Relaxed surfaces of Zr2Sn (I4/mmm)

Miller indices refer to the conventional cell with roughly a = 4.2 Å, c = 16.0 Å. A slab's termination, or an adsorbate's site, needn't be the most stable one. Unless it was free, the lattice is the bulk crystal's, which may come from another functional.

A (301) slab (16 Sn and 32 Zr atoms, net moment 5.2 μB), relaxed in r2SCAN with the first 18 atoms held:
48
Lattice="4.1155 0 0 2.0578 24.3518 0 0 0 25.697" pbc="T T F"
Zr 2.058 4.667 10.868
Zr 4.116 7.536 11.112
Zr 2.058 10.404 11.356
Sn 2.058 13.345 11.605
Zr 4.116 15.595 11.796
Sn 2.058 17.845 11.987
Zr 2.058 20.785 12.236
Zr 4.116 23.654 12.48
Zr 4.116 2.171 12.724
Sn 4.116 5.111 12.973
Zr 2.058 7.361 13.164
Sn 4.116 9.611 13.356
Zr 4.116 12.552 13.604
Zr 2.058 15.42 13.848
Zr 4.116 18.289 14.093
Sn 4.116 21.23 14.341
Zr 2.058 23.479 14.532
Sn 2.058 1.377 14.724
Sn 2.058 13.856 7.485
Zr 4.116 16.002 7.521
Sn 2.058 18.247 7.792
Zr 2.058 21.179 8.309
Zr 4.116 24.019 8.31
Zr 4.116 2.496 8.795
Sn 4.116 5.476 8.791
Zr 2.058 7.718 8.926
Sn 4.116 9.924 9.197
Zr 4.116 12.944 9.451
Zr 2.058 15.855 9.734
Zr 4.116 18.655 9.981
Sn 4.116 21.615 10.262
Zr 2.058 23.839 10.371
Sn 2.058 1.704 10.637
Zr 2.058 4.335 14.997
Zr 4.116 7.153 15.289
Zr 2.058 10.009 15.489
Sn 2.058 12.977 15.65
Zr 4.116 15.201 15.976
Sn 2.058 17.425 16.155
Zr 2.058 20.455 16.241
Zr 4.116 23.307 16.641
Zr 4.116 1.762 16.682
Sn 4.116 4.726 17.198
Zr 2.058 6.975 17.439
Zr 4.116 12.216 17.528
Sn 4.116 9.216 17.585
Zr 4.116 18.74 17.705
Zr 2.058 14.745 18.03

A (103) slab (16 Sn and 32 Zr atoms), relaxed in r2SCAN:
48
Lattice="4.1155 0 0 0 20.3578 0 0 0 28.0928" pbc="T T F"
Zr 2.058 0.659 7.578
Sn 0 6.938 7.785
Sn 2.058 17.412 7.77
Zr 2.058 8.749 8.879
Zr 0 19.253 8.93
Zr 2.058 5.264 9.072
Zr 0 15.645 9.11
Zr 0 2.294 9.304
Zr 2.058 12.58 9.48
Sn 0 10.625 10.157
Sn 2.058 0.522 10.507
Zr 0 7.657 10.758
Zr 2.058 17.879 10.795
Sn 0 4.648 11.095
Sn 2.058 14.882 11.102
Zr 0 12.946 12.185
Zr 2.058 2.873 12.29
Zr 2.058 10 12.35
Zr 2.058 6.443 12.444
Zr 0 16.613 12.452
Zr 0 20.125 12.526
Sn 0 8.294 13.776
Sn 2.058 18.393 13.795
Zr 0 5.207 14.031
Zr 2.058 15.314 14.056
Sn 0 2.128 14.293
Sn 2.058 12.228 14.311
Zr 2.058 0.397 15.562
Zr 2.058 3.909 15.635
Zr 0 14.078 15.644
Zr 0 10.522 15.737
Zr 0 17.648 15.798
Zr 2.058 7.575 15.902
Sn 0 5.64 16.985
Sn 2.058 15.873 16.992
Zr 0 2.642 17.293
Zr 2.058 12.865 17.329
Sn 0 19.999 17.58
Sn 2.058 9.896 17.93
Zr 0 7.942 18.607
Zr 2.058 18.227 18.783
Zr 2.058 4.877 18.978
Zr 0 15.257 19.016
Zr 2.058 1.269 19.158
Zr 0 11.772 19.209
Sn 0 3.11 20.318
Sn 2.058 13.582 20.302
Zr 0 19.863 20.51
